Relaxed surfaces of K3Zn3PAs2 (Cmcm)

Miller indices refer to the conventional cell with roughly a = 12.4 Å, b = 7.2 Å, c = 10.2 Å. A slab's termination, or an adsorbate's site, needn't be the most stable one. Unless it was free, the lattice is the bulk crystal's, which may come from another functional.

A (001) slab (16 As, 24 K, 8 P and 24 Zn atoms), relaxed in r2SCAN with the first 42 atoms held:
72
Lattice="7.2038 0 0 -0.004 12.4797 0 0 0 36.0015" pbc="T T F"
K 0 0 12.89
K 3.603 2.081 12.89
K 7.2 4.159 12.89
K 3.6 6.24 12.89
K -0.001 8.321 12.89
K 3.596 10.399 12.89
As 2.401 -0.001 15.446
Zn 4.836 0.056 15.446
Zn 1.135 2.079 15.446
P 6.003 2.079 15.446
Zn 4.835 4.102 15.446
As 2.401 4.159 15.446
As 6.001 6.239 15.446
Zn 1.232 6.295 15.446
P 2.399 8.319 15.446
Zn 4.735 8.319 15.446
Zn 1.231 10.342 15.446
As 6.001 10.399 15.446
K 0 0 18.001
K 3.603 2.081 18.001
K 7.2 4.159 18.001
K 3.6 6.24 18.001
K -0.001 8.321 18.001
K 3.596 10.399 18.001
As 4.802 0.001 20.556
As 1.199 2.081 20.556
Zn 5.969 2.138 20.556
Zn 2.465 4.161 20.556
P 4.801 4.161 20.556
As 1.198 6.241 20.556
Zn 5.968 6.184 20.556
As 4.799 8.321 20.556
Zn 2.365 8.378 20.556
P 1.197 10.4 20.556
Zn 6.065 10.401 20.556
Zn 2.364 12.424 20.556
K 0 0 23.111
K 3.603 2.081 23.111
K 7.2 4.159 23.111
K 3.6 6.24 23.111
K -0.001 8.321 23.111
K 3.596 10.399 23.111
K 3.65 1.825 8.125
K 7.176 4.172 8.101
K 7.185 8.576 8.127
As 1.225 2.072 10.222
Zn 2.497 4.212 10.238
As 1.197 6.269 10.191
P 4.824 4.128 10.253
Zn 5.919 6.207 10.293
Zn 2.428 8.4 10.293
Zn 2.328 12.344 10.328
Zn 6.006 2.07 10.351
As 4.816 8.339 10.398
Zn 6.045 10.456 10.4
P 1.176 10.37 10.482
As 4.771 12.478 10.478
P 6.031 2.064 25.463
Zn 1.166 2.165 25.642
Zn 4.86 4.042 25.631
As 2.422 4.184 25.579
As 5.993 6.214 25.602
Zn 4.788 0.114 25.651
Zn 1.179 6.29 25.728
Zn 4.783 8.29 25.696
As 2.373 0.006 25.778
P 2.414 8.299 25.799
Zn 1.196 10.294 25.759
As 5.985 10.421 25.771
K 7.137 0.308 27.87
K 3.643 6.023 27.885
K 3.596 10.374 27.907

A (001) slab (8 As, 12 K, 4 P and 12 Zn atoms), relaxed in r2SCAN with the first 18 atoms held:
36
Lattice="7.2038 0 0 -3.5999 6.2398 0 0 0 33.4463" pbc="T T F"
K 0 0 12.89
K 3.601 2.081 12.89
K 0.003 4.159 12.89
As 2.401 0.001 15.446
As -1.199 2.081 15.446
Zn 1.235 2.138 15.446
P 2.403 4.161 15.446
Zn 4.739 4.161 15.446
Zn 1.236 6.184 15.446
K 0 0 18.001
K 3.601 2.081 18.001
K 0.003 4.159 18.001
Zn 2.368 0.056 20.556
Zn -1.135 2.079 20.556
P 1.201 2.079 20.556
Zn 2.369 4.102 20.556
As 4.803 4.159 20.556
As 1.202 6.239 20.556
K 0.002 0.003 7.733
K 3.599 2.079 7.733
K 0.003 4.156 7.733
As 4.803 0 10.245
P 1.201 2.08 10.244
As -2.4 4.16 10.245
Zn 2.368 0.057 10.285
Zn -1.134 2.08 10.285
Zn 2.369 4.102 10.283
K 3.598 2.085 23.206
K 0.008 4.158 23.206
K 3.6 6.233 23.205
P 2.402 4.158 25.552
As 6.003 2.079 25.655
As -1.199 6.239 25.655
Zn 1.243 2.152 25.9
Zn 4.72 4.159 25.899
Zn 1.244 6.166 25.899
